Relaxed structures from a DFT study of these cases:
- H2O adsorbed on a full inhibitor layer of ethanol (bound by EtOH → C2H5O* + ½ H2; 5.7 per nm²) on bare Ru(0001)
- the reaction C2H5O* + H2O → EtOH + OH* at a full inhibitor layer of ethanol (bound by EtOH → C2H5O* + ½ H2; 5.7 per nm²) on bare Ru(0001)

They can include metastable forms and reference structures, such as a clean host or a free molecule. Learned potentials proposed many of the starting structures, and made any amorphous part.

A slab (C16H41O9Ru100), relaxed in r2SCAN+rVV10 with the first 50 atoms held:
166
Lattice="13.485 0 0 -6.7425 11.6784 0 0 0 27.5" pbc="T T F"
Ru 0 1.557 6
Ru 2.697 1.557 6
Ru 5.394 1.557 6
Ru 8.091 1.557 6
Ru 10.788 1.557 6
Ru -1.348 3.893 6
Ru 1.348 3.893 6
Ru 4.045 3.893 6
Ru 6.742 3.893 6
Ru 9.44 3.893 6
Ru -2.697 6.228 6
Ru 0 6.228 6
Ru 2.697 6.228 6
Ru 5.394 6.228 6
Ru 8.091 6.228 6
Ru -4.045 8.564 6
Ru -1.348 8.564 6
Ru 1.348 8.564 6
Ru 4.045 8.564 6
Ru 6.742 8.564 6
Ru -5.394 10.9 6
Ru -2.697 10.9 6
Ru 0 10.9 6
Ru 2.697 10.9 6
Ru 5.394 10.9 6
Ru 1.348 0.779 8.126
Ru 4.045 0.779 8.126
Ru 6.742 0.779 8.126
Ru 9.44 0.779 8.126
Ru 12.136 0.779 8.126
Ru 0 3.114 8.126
Ru 2.697 3.114 8.126
Ru 5.394 3.114 8.126
Ru 8.091 3.114 8.126
Ru 10.788 3.114 8.126
Ru -1.348 5.45 8.126
Ru 1.348 5.45 8.126
Ru 4.045 5.45 8.126
Ru 6.742 5.45 8.126
Ru 9.44 5.45 8.126
Ru -2.697 7.786 8.126
Ru 0 7.786 8.126
Ru 2.697 7.786 8.126
Ru 5.394 7.786 8.126
Ru 8.091 7.786 8.126
Ru -4.045 10.121 8.126
Ru -1.348 10.121 8.126
Ru 1.348 10.121 8.126
Ru 4.045 10.121 8.126
Ru 6.742 10.121 8.126
Ru 0.01 1.545 10.248
Ru 2.686 1.538 10.238
Ru 5.399 1.557 10.247
Ru 10.786 1.558 10.247
Ru 4.065 3.91 10.236
Ru 6.742 3.884 10.247
Ru 9.45 3.894 10.248
Ru 0.001 6.225 10.225
Ru 8.103 6.237 10.249
Ru -4.052 8.553 10.244
Ru 6.744 8.566 10.214
Ru 8.086 1.562 10.262
Ru -1.354 3.903 10.271
Ru 1.351 3.909 10.265
Ru -2.692 6.219 10.279
Ru 2.7 6.217 10.269
Ru 5.391 6.228 10.276
Ru -1.332 8.563 10.252
Ru 1.345 8.563 10.271
Ru 4.049 8.566 10.265
Ru -5.392 10.906 10.277
Ru -2.692 10.907 10.255
Ru -0.011 10.895 10.25
Ru 2.699 10.892 10.254
Ru 5.398 10.894 10.27
Ru 6.777 0.743 12.31
Ru 1.309 0.81 12.336
Ru 4.058 0.824 12.307
Ru 9.438 0.792 12.308
Ru 12.11 0.797 12.294
Ru 0.063 3.063 12.304
Ru 2.762 3.13 12.258
Ru 5.368 3.094 12.311
Ru 10.814 3.081 12.321
Ru 8.079 3.169 12.306
Ru 6.759 5.419 12.301
Ru 9.429 5.419 12.309
Ru -1.335 5.451 12.321
Ru 1.344 5.465 12.332
Ru 4.044 5.485 12.301
Ru 0.012 7.748 12.318
Ru -2.723 7.821 12.293
Ru 2.725 7.765 12.295
Ru 5.409 7.78 12.314
Ru 8.053 7.809 12.3
Ru -4.007 10.118 12.298
Ru -1.395 10.091 12.316
Ru 1.295 10.145 12.305
Ru 6.75 10.105 12.305
Ru 4.012 10.097 12.358
O -0.05 6.173 13.849
O 6.741 8.584 13.827
O 11.05 1.715 13.919
O 4.057 2.36 13.879
O 8.151 4.63 13.889
O -2.697 9.314 13.872
O 1.138 11.575 13.912
O 0.772 2.009 14.046
O 3.979 10.052 14.342
H 1.531 2.455 14.444
H 3.423 8.091 14.697
H 2.112 9.265 14.735
C 3.174 9.136 15.009
C 11.478 2.025 15.248
H -1.261 2.823 15.194
H 5.106 4.43 15.213
H -3.193 5.544 15.186
H -0.448 11.279 15.184
C 0.627 11.494 15.236
C 4.111 2.526 15.291
H 3.345 4.538 15.266
C 8.442 4.484 15.277
C -0.185 6.008 15.26
C 6.733 8.612 15.256
C -2.727 9.327 15.293
H 12.935 0.468 15.404
H 7.2 1.943 15.413
H 8.919 3.511 15.42
H 6.728 6.472 15.362
H -4.269 10.823 15.428
H -2.627 11.464 15.426
H -0.116 4.934 15.475
H -1.187 6.352 15.54
H 5.134 7.197 15.532
H 8.908 6.566 15.584
H -3.363 8.497 15.625
H 7.765 8.78 15.585
H 6.122 9.468 15.557
H 4.979 1.972 15.667
H 3.214 2.065 15.726
C 4.208 3.989 15.657
H 1.871 6.487 15.661
H -1.708 9.137 15.655
H 1.112 10.656 15.747
H 10.604 2.41 15.79
H 7.494 4.476 15.829
C 9.357 5.586 15.753
C 6.186 7.313 15.797
H 0.76 7.859 15.777
C -3.253 10.65 15.797
C 12.041 0.804 15.933
H 4.572 11.673 15.926
C 7.638 1.108 15.967
H 8.715 1.274 16.045
C 0.874 6.793 15.988
C 3.33 9.27 16.519
H 4.247 4.115 16.742
H 9.575 5.472 16.819
H 4.37 9.137 16.819
H 3.013 10.263 16.844
H 6.284 7.274 16.885
H -3.259 10.676 16.89
H 12.314 1.05 16.964
H 7.213 1.085 16.974
H 2.724 8.526 17.039
H 0.792 6.637 17.066
